Relaxed point defects in CaSnTi2O6 (Pmn21)

Each is one defect in a periodic cell, named by the atoms that it adds and removes. Nearby atoms may have rearranged, and its site needn't be the most stable one. Unless it was free, the lattice is the bulk crystal's, which may come from another functional.

One interstitial Sn atom (Ca8O48Sn9Ti16, charge +2), loosely relaxed in r2SCAN:
81
Lattice="-7.6562 5.5688 -5.6062 -7.6562 5.5688 5.6062 7.6562 5.5688 -5.6062" pbc="T T T"
O -0.003 9.88 -8.68
O -3.84 9.921 -8.322
Ca -3.758 12.422 -8.283
Ti -1.891 9.76 -8.24
Ti 1.867 9.76 -8.24
O -1.778 11.336 -7.168
O 1.621 8.468 -6.961
O -1.634 8.536 -6.896
O -5.989 8.547 -6.804
O -3.748 7.142 -5.961
O -3.832 12.602 -5.952
O 3.738 7.018 -5.918
Ti -5.612 6.847 -5.719
Ti 5.569 6.779 -5.699
O -0.046 6.957 -5.564
O -7.676 12.592 -5.529
Ti -1.953 7.001 -5.394
Ti 1.884 6.957 -5.42
Ti -5.684 12.557 -5.448
Ca -7.635 15.159 -5.366
Ca -0.001 9.656 -5.315
Ti -2.046 12.487 -5.334
Sn -3.955 9.608 -5.241
O 5.529 5.435 -4.43
O -5.497 5.561 -4.357
O -2.194 10.976 -4.363
O -2.105 5.516 -4.318
O 2.026 5.513 -4.3
O -5.53 11.127 -4.29
Sn -7.496 7.743 -4.21
O -9.609 8.105 -4.164
O 1.983 8.345 -4.163
O -2.144 8.311 -4.052
O -5.535 13.908 -4.146
O -5.237 8.319 -3.867
O -7.614 9.684 -3.251
O -0.01 4.212 -3.099
O 0.024 9.995 -2.993
O -11.369 9.481 -2.814
O -3.827 4.254 -2.749
Ca -3.831 6.746 -2.686
Ti 1.918 9.712 -2.66
Ca -11.327 12.361 -2.685
Ca -4.044 12.385 -2.664
Ti -1.86 4.116 -2.576
Ti 1.859 4.155 -2.594
Ti -9.502 9.681 -2.583
Ti -1.996 9.743 -2.644
Ti -5.727 9.677 -2.532
O -3.852 9.873 -2.506
Sn 0.001 7.024 -2.383
Sn -7.638 12.571 -2.364
Sn -7.646 6.833 -1.802
O -2.037 11.484 -1.815
O -5.869 5.71 -1.495
O -1.709 5.714 -1.509
O 1.652 5.723 -1.494
O -9.386 11.195 -1.532
O -6.017 11.27 -1.486
O 1.66 8.499 -1.317
O -1.566 2.946 -1.211
O -9.112 8.442 -1.226
O -1.665 8.586 -1.245
O -6.177 8.476 -1.147
O -3.829 7.053 -0.353
O -0.082 0.682 -0.349
Ca -0.034 4.668 -0.046
O -7.636 6.631 0.217
Ti -1.981 7.021 0.162
Ca -7.689 9.971 0.196
Ti -5.609 6.955 0.301
Sn -3.731 4.104 0.44
Sn -11.473 9.704 0.498
Sn -3.875 9.686 0.493
O -5.325 5.466 1.324
O -2.134 5.517 1.288
O -2.189 8.282 1.532
O -9.853 8.207 1.585
O -5.412 8.219 1.624
Sn -7.723 6.781 3.128
O -5.555 5.74 3.938

O in place of one Ca atom (Ca7O49Sn8Ti16, charge +4), loosely relaxed in r2SCAN:
80
Lattice="-7.6562 5.5688 -5.6062 -7.6562 5.5688 5.6062 7.6562 5.5688 -5.6062" pbc="T T T"
O 0.002 9.863 -8.801
Ti -1.827 9.782 -8.254
Ti 1.832 9.783 -8.254
O -3.83 9.859 -8.294
Ca -3.88 12.477 -8.217
O -1.686 11.51 -7.368
O -1.59 8.638 -6.863
O 1.594 8.636 -6.865
O 3.803 7.083 -6.05
O -3.797 7.084 -6.049
O -3.798 13.079 -5.921
O 0.002 6.841 -5.586
Ti -2.004 6.908 -5.504
Ti 2.009 6.91 -5.504
Ca 0.003 9.846 -5.463
Ca -7.653 15.371 -5.503
Ti -5.759 6.946 -5.448
Ti 5.761 6.945 -5.449
Ti -5.782 12.424 -5.412
Ti -1.956 12.549 -5.434
O -7.655 12.577 -5.375
O -7.654 6.667 -5.254
Sn -3.863 9.431 -5.329
O 5.333 5.244 -4.651
O -7.657 9.45 -4.712
O -5.328 5.246 -4.649
O -2.261 5.268 -4.592
O 2.267 5.27 -4.591
O -2.16 11.058 -4.427
O -5.333 11.097 -4.255
O -2.226 8.166 -4.116
O 2.231 8.167 -4.117
O -5.293 8.093 -4.046
O -5.39 13.834 -4.045
O -7.654 9.245 -3.341
O 0.002 9.689 -3.219
O 0.001 4.293 -3.04
O -3.823 4.289 -2.688
Ti -9.659 9.775 -2.696
Ti -5.649 9.776 -2.696
Ca -11.533 12.3 -2.695
Ca -3.772 12.301 -2.695
Ca -3.774 6.911 -2.609
Ti -1.854 9.728 -2.637
Ti 1.859 9.729 -2.638
O -11.498 9.733 -2.459
O -3.81 9.733 -2.457
Ti -1.814 4.179 -2.435
Ti 1.815 4.179 -2.435
Sn 0.005 7.146 -2.399
Sn -7.653 12.625 -2.341
Sn -7.654 7.277 -2.146
O -5.965 5.94 -1.759
O -9.348 11.287 -1.661
O -5.961 11.286 -1.659
O -1.648 11.289 -1.642
O -1.911 5.794 -1.48
O 1.911 5.793 -1.479
O -1.671 2.816 -1.275
O 1.676 2.817 -1.275
O -1.534 8.502 -1.316
O 1.54 8.5 -1.317
O -9.123 8.584 -1.29
O -6.185 8.584 -1.29
O -3.856 7.512 -0.313
O -7.654 6.867 0.054
Ti -1.872 6.857 0.192
Ti -5.699 6.981 0.175
Ca -7.652 9.931 0.202
Sn -3.785 3.867 0.278
Sn -11.461 9.418 0.788
Sn -3.847 9.419 0.786
O -5.489 5.49 1.181
O -2.319 5.529 1.349
O -2.358 2.524 1.56
O -9.853 8.263 1.565
O -5.455 8.267 1.565
O -2.263 8.266 1.564
Sn -7.655 6.975 3.114
O -6.004 5.719 3.966

O in place of one Ca atom (Ca7O49Sn8Ti16, charge -2), loosely relaxed in r2SCAN:
80
Lattice="-7.6562 5.5688 -5.6062 -7.6562 5.5688 5.6062 7.6562 5.5688 -5.6062" pbc="T T T"
O 0.008 9.773 -8.684
Ti -1.88 9.784 -8.269
Ca -3.92 12.391 -8.238
O -1.854 11.343 -7.245
O -1.666 8.59 -6.866
O 1.693 8.581 -6.862
O -3.82 12.661 -5.959
O -3.844 6.931 -5.862
O 3.823 6.859 -5.936
O 0.002 6.886 -5.671
Ti -1.961 6.901 -5.47
Ti 1.954 6.907 -5.465
Ca 0.025 9.892 -5.511
O -7.647 12.471 -5.538
Ti -1.963 12.536 -5.497
Ti 5.684 6.946 -5.442
Ti -5.732 7.019 -5.402
Ti -5.714 12.468 -5.39
Ca -7.617 15.452 -5.432
Sn -3.772 9.631 -5.209
O 5.705 5.38 -4.456
O -1.958 5.435 -4.38
O 1.957 5.435 -4.371
O -5.664 5.452 -4.412
O -2.114 11.022 -4.417
O -5.308 11.107 -4.251
O -2.211 8.217 -4.108
O 2.216 8.209 -4.13
O -5.465 13.844 -4.117
O -5.398 8.234 -4.04
O -8.078 9.226 -3.829
O 0.027 9.709 -3.243
O 0.002 4.135 -3.021
O -7.54 10.257 -2.959
O -3.812 4.326 -2.881
O 3.821 4.344 -2.875
Ca -3.783 6.808 -2.667
Ti -1.791 9.684 -2.657
O -11.505 9.786 -2.707
Ti -9.55 9.757 -2.729
O -3.748 9.774 -2.661
Ti -5.77 4.199 -2.647
Ti -1.871 4.162 -2.577
Ti 1.875 4.157 -2.585
Ti 1.878 9.696 -2.648
Ti -5.61 9.802 -2.61
Ca -11.558 12.324 -2.598
Ca -3.706 12.376 -2.642
Sn -7.655 7.093 -2.395
Sn 0.012 6.93 -2.261
Sn -7.723 12.618 -2.348
O -1.84 5.727 -1.557
O -5.792 5.757 -1.615
O -1.696 11.22 -1.617
O -5.797 11.342 -1.586
O -9.51 11.391 -1.609
O 1.844 5.701 -1.532
O -1.881 2.769 -1.413
O 1.875 2.764 -1.418
O -6.104 8.542 -1.328
O -1.554 8.495 -1.284
O 1.621 8.462 -1.313
O -9.171 8.556 -1.34
O -3.819 7.106 -0.377
O -0.007 1.351 -0.073
O -7.647 6.795 -0.041
Ti -5.679 6.956 0.119
Ti -1.944 6.914 0.199
Ca -7.654 9.809 0.238
Sn -3.853 4.036 0.424
Sn -11.505 9.64 0.441
Sn -3.805 9.615 0.455
O -5.524 5.459 1.206
O -2.296 5.546 1.336
O -9.786 8.257 1.433
O -5.509 8.257 1.437
O -2.456 2.514 1.546
O -2.199 8.245 1.521
Sn -7.64 6.996 3.273
O -5.941 5.636 4.022

O in place of one Ca atom (Ca7O49Sn8Ti16, charge -4), loosely relaxed in r2SCAN:
80
Lattice="-7.6562 5.5688 -5.6062 -7.6562 5.5688 5.6062 7.6562 5.5688 -5.6062" pbc="T T T"
O 0.001 9.567 -8.401
Ti -1.972 9.745 -8.223
Ca -3.781 12.45 -8.188
O -1.82 11.271 -7.159
O -5.622 8.381 -7
O -2.077 8.376 -6.988
O 2.084 8.381 -6.985
O -5.945 14.184 -6.775
O -3.779 12.682 -5.89
O -3.785 6.758 -5.653
O 3.789 6.757 -5.655
O 0.003 7.424 -5.717
Ti -5.68 12.433 -5.456
O -7.655 12.626 -5.527
Ti -5.765 6.918 -5.425
Ti -1.921 6.918 -5.351
Ti 5.769 6.915 -5.427
Ti -1.971 12.511 -5.39
Ti 1.925 6.918 -5.35
Ca 0 9.867 -5.34
Ca -7.652 15.067 -5.199
Sn -3.886 9.62 -5.07
O -5.87 5.385 -4.408
O 5.875 5.383 -4.408
O -2.046 10.954 -4.394
O -1.606 5.468 -4.273
O 1.609 5.467 -4.274
O -5.477 11.119 -4.207
O -5.454 8.175 -4.065
O -5.442 13.874 -4.118
O -2.181 8.225 -4.038
O 2.19 8.223 -4.036
O -7.655 9.74 -3.086
O 0.001 9.839 -3.034
O -3.793 4.493 -2.932
O 3.797 4.491 -2.933
O -11.448 9.755 -2.727
O -3.858 9.76 -2.731
Ti -5.679 4.176 -2.616
Ti -1.608 4.156 -2.558
Ti 1.611 4.157 -2.558
Ca -3.869 6.879 -2.581
Ti -1.902 9.738 -2.563
Ti 1.905 9.741 -2.564
Ti -9.477 9.765 -2.634
Ti -5.838 9.766 -2.637
Ca -11.504 12.599 -2.45
Ca -3.811 12.587 -2.449
Sn -7.649 6.989 -2.31
Sn -7.656 12.628 -2.314
Sn 0.003 6.844 -2.229
O 0.002 4.759 -1.647
O -5.832 5.706 -1.556
O -1.896 11.33 -1.604
O -2.035 5.919 -1.527
O 2.037 5.922 -1.529
O -2.027 2.813 -1.393
O -9.253 11.207 -1.431
O -6.051 11.211 -1.435
O -9.25 8.451 -1.298
O -6.06 8.454 -1.299
O -1.71 8.617 -1.166
O -3.875 7.113 -0.284
O 0.002 1.435 -0.173
O -7.655 6.811 0.012
Ca -7.655 9.775 0.038
Ti -5.681 6.94 0.218
Ti -1.972 6.861 0.15
Sn -3.758 4.044 0.532
Sn -11.51 9.578 0.51
Sn -3.797 9.578 0.508
O -5.604 5.384 1.213
O -2.175 5.55 1.404
O -2.199 2.607 1.537
O -9.943 8.19 1.546
O -5.365 8.189 1.545
O -2.213 8.303 1.488
O -7.655 8.986 2.138
Sn -7.654 6.877 3.171
O -5.753 5.76 4.004

O in place of one Ca atom (Ca7O49Sn8Ti16, charge +5, atomic moments summing to 0.8 μB), loosely relaxed in r2SCAN:
80
Lattice="-7.6562 5.5688 -5.6062 -7.6562 5.5688 5.6062 7.6562 5.5688 -5.6062" pbc="T T T"
O 0.002 9.88 -8.778
O -3.846 9.804 -8.312
Ti -1.844 9.777 -8.265
Ti 1.849 9.776 -8.266
Ca -3.852 12.443 -8.212
O -1.804 11.4 -7.259
O -1.496 8.541 -6.915
O 1.501 8.541 -6.915
O -3.796 7.079 -6.045
O 3.801 7.079 -6.047
O -3.789 13.09 -5.93
O 0.004 6.832 -5.531
Ti -5.765 6.944 -5.454
Ti -2.037 6.905 -5.459
Ti 2.041 6.907 -5.457
Ca -7.655 15.389 -5.501
Ca 0.004 9.847 -5.438
Ti -5.793 12.416 -5.403
Ti -1.952 12.51 -5.438
O -7.655 6.729 -5.252
Sn -3.877 9.464 -5.342
O -7.655 12.541 -5.224
O -7.653 9.722 -4.862
O -5.324 5.261 -4.603
O -2.28 5.263 -4.62
O 2.284 5.264 -4.619
O 5.328 5.263 -4.601
O -2.163 11.063 -4.377
O -5.267 11.081 -4.276
O -5.319 8.166 -4.073
O -2.253 8.17 -4.091
O 2.258 8.172 -4.09
O -5.4 13.822 -4.047
O -7.656 9.674 -3.538
O 0.003 9.684 -3.196
O 0.002 4.299 -3.055
O -3.806 4.234 -2.707
Ti -9.67 9.768 -2.714
Ti -5.638 9.77 -2.715
Ca -11.546 12.318 -2.708
Ca -3.764 12.319 -2.71
Ca -3.802 6.876 -2.606
Ti -1.855 9.714 -2.597
Ti 1.859 9.712 -2.597
Ti -1.805 4.16 -2.444
Ti 1.808 4.162 -2.445
Sn 0.001 7.108 -2.425
O -11.494 9.796 -2.375
O -3.814 9.796 -2.38
Sn -7.652 7.149 -2.218
Sn -7.654 12.679 -2.112
O -5.846 5.831 -1.653
O -9.246 11.344 -1.71
O -6.062 11.344 -1.712
O -1.617 11.27 -1.589
O -1.899 5.781 -1.482
O 1.903 5.781 -1.482
O -9.083 8.57 -1.39
O -6.223 8.571 -1.39
O -1.673 2.799 -1.285
O 1.678 2.799 -1.285
O -1.508 8.477 -1.293
O 1.512 8.475 -1.292
O -3.862 7.522 -0.323
O -7.654 6.815 -0.002
Ti -1.89 1.376 0.151
Ti -1.861 6.848 0.203
Ti -5.7 6.941 0.168
Ca -7.653 9.884 0.174
Sn -3.772 3.899 0.264
Sn -11.463 9.4 0.762
Sn -3.845 9.401 0.764
O -5.487 5.492 1.227
O -2.387 5.513 1.33
O -2.335 2.597 1.533
O -9.812 8.27 1.525
O -5.495 8.27 1.525
O -2.25 8.253 1.559
Sn -7.653 6.936 3.092
O -6.037 5.7 4.018

O in place of one Ca atom (Ca7O49Sn8Ti16, charge +3, atomic moments summing to 0.8 μB), loosely relaxed in r2SCAN:
80
Lattice="-7.6562 5.5688 -5.6062 -7.6562 5.5688 5.6062 7.6562 5.5688 -5.6062" pbc="T T T"
O 0.002 9.949 -8.647
O -3.855 9.661 -8.299
Ti -1.87 9.776 -8.173
Ca -3.879 12.552 -8.218
O -2.004 11.395 -7.212
O -1.572 8.578 -6.836
O 1.579 8.579 -6.835
O -3.809 7.078 -6.019
O 3.814 7.078 -6.018
O -3.812 13.146 -5.909
O 0.004 6.749 -5.576
O -7.654 6.66 -5.548
Ti -5.702 6.924 -5.462
Ti -1.998 6.887 -5.495
Ti 1.998 6.886 -5.492
Ti 5.701 6.924 -5.463
Ti -1.919 12.489 -5.489
Ca 0.002 9.77 -5.417
Ti -5.764 12.44 -5.43
O -7.654 12.499 -5.443
Ca -7.654 15.306 -5.376
Sn -3.853 9.51 -5.291
O -7.654 9.742 -4.793
O -5.315 5.263 -4.578
O -2.296 5.267 -4.565
O 2.302 5.269 -4.561
O 5.32 5.261 -4.579
O -2.18 11.048 -4.407
O -5.265 11.123 -4.282
O -5.385 8.124 -4.072
O -2.165 8.155 -4.113
O 2.172 8.157 -4.113
O -5.484 13.856 -4.073
O -7.654 9.808 -3.446
O 0.002 9.755 -3.181
O 0.002 4.316 -3.028
O -3.796 4.093 -2.695
Ti -9.666 9.775 -2.66
Ti -5.642 9.775 -2.659
Ca -11.55 12.346 -2.685
Ca -3.761 12.347 -2.685
Ti -5.783 4.208 -2.569
Ca -3.775 6.982 -2.613
Ti -1.854 9.742 -2.628
Ti 1.857 9.742 -2.627
Ti -1.822 4.171 -2.455
Ti 1.824 4.171 -2.455
O -11.507 9.664 -2.522
O -3.8 9.663 -2.526
Sn -7.655 7.149 -2.389
Sn 0.001 7.133 -2.362
Sn -7.654 12.597 -2.342
O -9.426 11.319 -1.661
O -5.88 11.318 -1.658
O -5.646 5.826 -1.603
O -1.79 11.291 -1.648
O -1.981 5.797 -1.504
O 1.985 5.794 -1.5
O -1.671 2.832 -1.283
O 1.676 2.832 -1.283
O -1.515 8.516 -1.299
O 1.522 8.514 -1.299
O -9.119 8.593 -1.347
O -6.187 8.593 -1.346
O -3.839 7.578 -0.303
O -7.654 6.754 -0.036
Ti -5.734 6.92 0.118
Ti -1.891 6.871 0.175
Ca -7.654 9.813 0.241
Sn -3.8 3.941 0.313
Sn -11.464 9.386 0.795
Sn -3.845 9.385 0.796
O -5.47 5.479 1.198
O -2.385 5.553 1.323
O -2.266 2.554 1.536
O -9.775 8.267 1.492
O -5.532 8.267 1.492
O -2.167 8.286 1.534
Sn -7.654 6.979 3.27
O -5.861 5.721 3.96

O in place of one Ti atom (Ca8O49Sn8Ti15, charge -2), loosely relaxed in r2SCAN:
80
Lattice="-7.6562 5.5688 -5.6062 -7.6562 5.5688 5.6062 7.6562 5.5688 -5.6062" pbc="T T T"
O 0.051 9.534 -8.709
Ti -1.934 9.798 -8.259
O -3.825 9.771 -8.111
O -1.739 11.223 -7.149
O -1.587 8.476 -6.88
O 1.724 8.757 -6.665
O -3.84 12.667 -6.158
O -3.836 7.076 -6.048
O 3.888 6.706 -5.873
Ti 1.857 6.968 -5.595
Ca -0.065 9.882 -5.561
Ti -5.626 12.529 -5.566
Ti -1.902 12.474 -5.608
Ti -5.694 6.881 -5.526
O -0.007 6.927 -5.496
Ti -2.009 6.967 -5.536
Ca -7.576 9.925 -5.481
O -7.638 12.352 -5.507
O -7.616 6.94 -5.44
Ti 5.749 6.879 -5.354
Ca -7.652 15.457 -5.392
O -5.455 10.849 -4.725
O -2.406 10.943 -4.455
O -5.627 5.373 -4.44
O -2.09 5.509 -4.371
Sn -4 9.569 -4.397
O 2.06 5.329 -4.297
O 5.693 5.372 -4.284
O 2.247 8.112 -4.057
O -2.418 8.257 -4.087
O -5.385 13.694 -4.133
O -5.283 8.039 -4.013
O -9.75 13.646 -3.956
O -0.014 9.681 -3.27
O -0.039 4.057 -3.151
O -7.819 9.635 -3.247
O -3.825 4.226 -2.816
Ca 3.773 6.701 -2.839
Ti 1.97 4.168 -2.72
Ti -9.542 9.704 -2.651
Ti 1.878 9.696 -2.709
O -11.532 9.778 -2.727
Ca -11.47 12.293 -2.725
Sn -7.895 12.707 -2.679
Ti -1.853 4.111 -2.64
Ti -5.785 4.224 -2.594
Ca -3.732 6.625 -2.631
Sn -7.252 7.628 -2.569
Ca -3.519 12.462 -2.626
Ti -1.734 9.722 -2.521
Sn 0.026 6.963 -2.399
O -3.688 9.959 -2.441
O -5.706 12.056 -1.917
O 1.691 5.735 -1.686
O -5.813 5.789 -1.641
O -1.739 5.619 -1.547
O -9.454 11.276 -1.55
O -1.54 11.167 -1.445
O -1.746 2.804 -1.341
O 1.511 8.495 -1.298
O 1.551 2.949 -1.227
O -9.186 8.495 -1.236
O -1.563 8.454 -1.217
O -5.943 10.857 -1.171
O -6.154 8.44 -0.878
O -3.827 6.974 -0.315
Sn -4.196 9.797 -0.212
Ca -7.764 9.973 0.14
Ti -1.984 6.939 0.199
Ti -5.735 6.951 0.205
O -7.727 6.664 0.288
Sn -3.914 4.021 0.426
Sn -11.477 9.526 0.446
O -5.565 5.283 1.193
O -2.163 5.429 1.274
O -9.878 8.187 1.429
O -2.28 2.541 1.578
O -5.504 7.983 1.755
Sn -7.501 7.15 3.15
O -5.905 5.711 3.993

O in place of one Ti atom (Ca8O49Sn8Ti15, charge -4), loosely relaxed in r2SCAN:
80
Lattice="-7.6562 5.5688 -5.6062 -7.6562 5.5688 5.6062 7.6562 5.5688 -5.6062" pbc="T T T"
O 0.024 9.557 -8.701
O -3.825 9.736 -8.156
Ti -1.937 9.788 -8.238
O -1.757 11.169 -7.066
O -1.583 8.425 -6.884
O 1.715 8.781 -6.661
O -3.829 12.584 -6.059
O -3.826 6.921 -5.96
O 3.882 6.697 -5.924
O -7.652 12.472 -5.588
O -7.655 6.887 -5.48
Ti -5.704 6.874 -5.467
O 0.021 6.884 -5.502
Ti -1.971 6.979 -5.452
Ti 1.878 6.951 -5.546
Ca -0.063 9.932 -5.545
Ca -7.597 10.018 -5.453
Ti -5.644 12.546 -5.463
Ti -1.9 12.467 -5.524
Ti 5.714 6.861 -5.357
Ca -7.72 15.439 -5.415
Sn -4.062 9.623 -4.82
O -5.712 5.289 -4.497
O -5.644 11.034 -4.502
O -2.02 5.419 -4.408
O 2.08 5.33 -4.291
O -2.136 11.073 -4.276
O 5.66 5.384 -4.243
O 2.314 8.101 -4.06
O -5.353 13.752 -4.059
O -5.375 7.919 -3.959
O -2.206 8.137 -4.036
O -9.753 13.648 -3.955
O -7.827 9.563 -3.257
O 0.016 9.644 -3.258
O -0.022 4.03 -3.153
O -3.817 4.335 -2.836
Ca 3.772 6.674 -2.765
Ti -1.861 4.128 -2.654
Ti 1.954 4.17 -2.708
Ti 1.867 9.734 -2.703
Ca -3.565 12.39 -2.693
Ti -5.789 4.217 -2.609
Ca -3.718 6.738 -2.606
Sn -7.215 7.57 -2.584
Ti -9.539 9.684 -2.645
Ti -1.805 9.742 -2.629
O -3.713 9.886 -2.636
Ca -11.451 12.347 -2.645
Sn -7.916 12.676 -2.638
Sn 0.025 7.032 -2.344
O -5.728 12.103 -1.866
O -5.799 5.809 -1.684
O -1.722 5.642 -1.573
O 1.72 5.684 -1.616
O -9.411 11.272 -1.608
O -1.594 11.12 -1.43
O -1.749 2.822 -1.334
O -1.629 8.436 -1.284
O 1.574 8.531 -1.297
O 1.543 2.926 -1.209
O -9.253 8.523 -1.213
O -5.952 10.842 -1.217
O -6.074 8.453 -0.924
Sn -4.212 9.755 -0.37
O -3.824 6.962 -0.295
Ca -7.749 9.948 0.129
O -7.676 6.756 0.227
Ti -5.744 6.958 0.226
Ti -1.989 6.963 0.186
Sn -3.908 4.022 0.441
Sn -11.47 9.579 0.45
O -5.623 5.257 1.126
O -2.051 5.418 1.2
O -9.902 8.22 1.463
O -2.331 2.515 1.581
O -5.491 7.969 1.757
O -3.859 4.314 2.788
Sn -7.551 7.156 3.228
O -5.898 5.726 3.943

O in place of one Ti atom (Ca8O49Sn8Ti15, charge -1, atomic moments summing to 0.8 μB), loosely relaxed in r2SCAN:
80
Lattice="-7.6562 5.5688 -5.6062 -7.6562 5.5688 5.6062 7.6562 5.5688 -5.6062" pbc="T T T"
O 0.048 9.495 -8.733
Ti -1.943 9.789 -8.261
O -3.83 9.756 -8.089
O -1.697 11.198 -7.134
O -1.589 8.436 -6.903
O 1.719 8.819 -6.672
O -3.823 12.659 -6.171
O -3.857 7.09 -6.021
O 3.887 6.694 -5.865
Ti 1.852 6.998 -5.595
Ca -0.113 9.869 -5.554
Ti -5.616 12.526 -5.573
Ti -1.9 12.474 -5.614
Ti -5.715 6.865 -5.549
O -0.012 6.946 -5.481
Ti -2.011 6.973 -5.539
Ca -7.601 9.927 -5.512
O -7.629 12.368 -5.529
Ca -7.668 15.436 -5.407
Ti 5.752 6.878 -5.337
O -7.619 6.965 -5.293
O -5.464 10.835 -4.743
O -5.63 5.343 -4.47
Sn -4.011 9.565 -4.387
O -2.402 10.952 -4.439
O 2.048 5.321 -4.293
O 5.672 5.364 -4.255
O -2.087 5.53 -4.35
O 2.254 8.123 -4.061
O -2.434 8.269 -4.094
O -5.365 13.688 -4.143
O -5.33 8.013 -3.95
O -9.747 13.624 -3.964
O -7.773 9.55 -3.264
O -0.013 9.686 -3.264
O -0.044 4.036 -3.144
Ca 3.767 6.69 -2.852
O -3.837 4.24 -2.802
Ti 1.961 4.17 -2.715
Ti 1.869 9.691 -2.712
O -11.522 9.796 -2.722
Ca -11.462 12.323 -2.701
Sn -7.906 12.715 -2.713
Ti -1.859 4.101 -2.629
Ti -5.809 4.242 -2.624
Ca -3.699 6.634 -2.62
Sn -7.089 7.753 -2.563
Ti -9.568 9.686 -2.645
Ca -3.529 12.481 -2.621
Ti -1.733 9.741 -2.506
Sn 0.03 6.967 -2.395
O -3.689 9.977 -2.441
O -5.705 12.093 -1.921
O -5.911 5.898 -1.753
O 1.692 5.734 -1.691
O -1.728 5.604 -1.536
O -9.454 11.231 -1.533
O -1.514 11.155 -1.395
O -1.739 2.79 -1.331
O -9.103 8.448 -1.281
O 1.527 8.498 -1.303
O 1.526 2.923 -1.228
O -1.59 8.429 -1.234
O -5.954 10.899 -1.182
O -6.13 8.459 -0.902
O -3.834 6.9 -0.3
Sn -4.203 9.838 -0.239
Ti -5.745 6.924 0.228
Ti -1.987 6.923 0.187
Ca -7.773 9.997 0.162
O -7.707 6.658 0.308
Sn -3.897 4.012 0.422
Sn -11.472 9.538 0.454
O -5.554 5.275 1.171
O -2.094 5.391 1.281
O -9.872 8.202 1.414
O -2.29 2.541 1.594
O -5.533 7.972 1.751
Sn -7.51 7.17 3.09
O -5.929 5.714 3.99

O in place of one Ti atom (Ca8O49Sn8Ti15, charge -3, atomic moments summing to 0.8 μB), loosely relaxed in r2SCAN:
80
Lattice="-7.6562 5.5688 -5.6062 -7.6562 5.5688 5.6062 7.6562 5.5688 -5.6062" pbc="T T T"
O 0.035 9.55 -8.695
Ti -1.935 9.792 -8.248
O -3.827 9.743 -8.131
O -1.749 11.183 -7.091
O -1.595 8.438 -6.887
O 1.728 8.776 -6.663
O -3.834 12.622 -6.111
O -3.828 6.973 -5.986
O 3.879 6.707 -5.9
Ti 1.875 6.958 -5.558
Ca -0.065 9.908 -5.556
O -7.636 12.434 -5.566
Ti -1.907 12.474 -5.563
O -7.642 6.889 -5.473
Ti -5.706 6.866 -5.502
O 0.009 6.908 -5.505
Ti -1.982 6.971 -5.483
Ca -7.583 9.995 -5.458
Ti -5.627 12.541 -5.502
Ti 5.726 6.868 -5.361
Ca -7.705 15.431 -5.394
Sn -4.03 9.573 -4.622
O -5.536 10.97 -4.563
O -5.683 5.319 -4.482
O -2.037 5.452 -4.393
O 2.07 5.329 -4.291
O 5.667 5.38 -4.258
O -2.283 11.005 -4.349
O 2.295 8.107 -4.058
O -2.304 8.195 -4.074
O -5.36 13.733 -4.09
O -5.335 7.976 -3.986
O -9.747 13.654 -3.962
O -0.001 9.667 -3.261
O -0.027 4.02 -3.152
O -7.815 9.593 -3.249
O -3.818 4.305 -2.833
Ca 3.779 6.681 -2.805
Ti 1.961 4.175 -2.707
Ti 1.873 9.733 -2.706
Ca -11.446 12.343 -2.669
Ca -3.557 12.405 -2.673
Ti -1.86 4.122 -2.646
Ti -5.786 4.222 -2.601
Ca -3.719 6.7 -2.602
Sn -7.208 7.603 -2.591
Ti -9.536 9.691 -2.645
Ti -1.776 9.739 -2.587
O -3.721 9.869 -2.573
Sn -7.911 12.685 -2.647
Sn 0.031 7.015 -2.347
O -5.726 12.09 -1.878
O -5.805 5.81 -1.676
O -1.721 5.637 -1.565
O 1.708 5.699 -1.634
O -9.42 11.273 -1.59
O -1.607 11.144 -1.447
O -1.745 2.818 -1.335
O -1.601 8.441 -1.267
O 1.552 8.529 -1.301
O 1.545 2.939 -1.208
O -9.231 8.51 -1.22
O -5.953 10.845 -1.203
O -6.107 8.448 -0.902
O -3.825 6.966 -0.292
Sn -4.218 9.758 -0.318
Ca -7.756 9.957 0.134
Ti -5.748 6.948 0.223
Ti -1.987 6.95 0.194
O -7.706 6.717 0.268
Sn -3.914 4.013 0.438
Sn -11.468 9.567 0.449
O -5.615 5.257 1.138
O -2.071 5.42 1.222
O -9.899 8.199 1.452
O -2.308 2.526 1.577
O -5.501 7.964 1.761
O -3.862 4.289 2.809
Sn -7.534 7.181 3.187
O -5.886 5.734 3.952
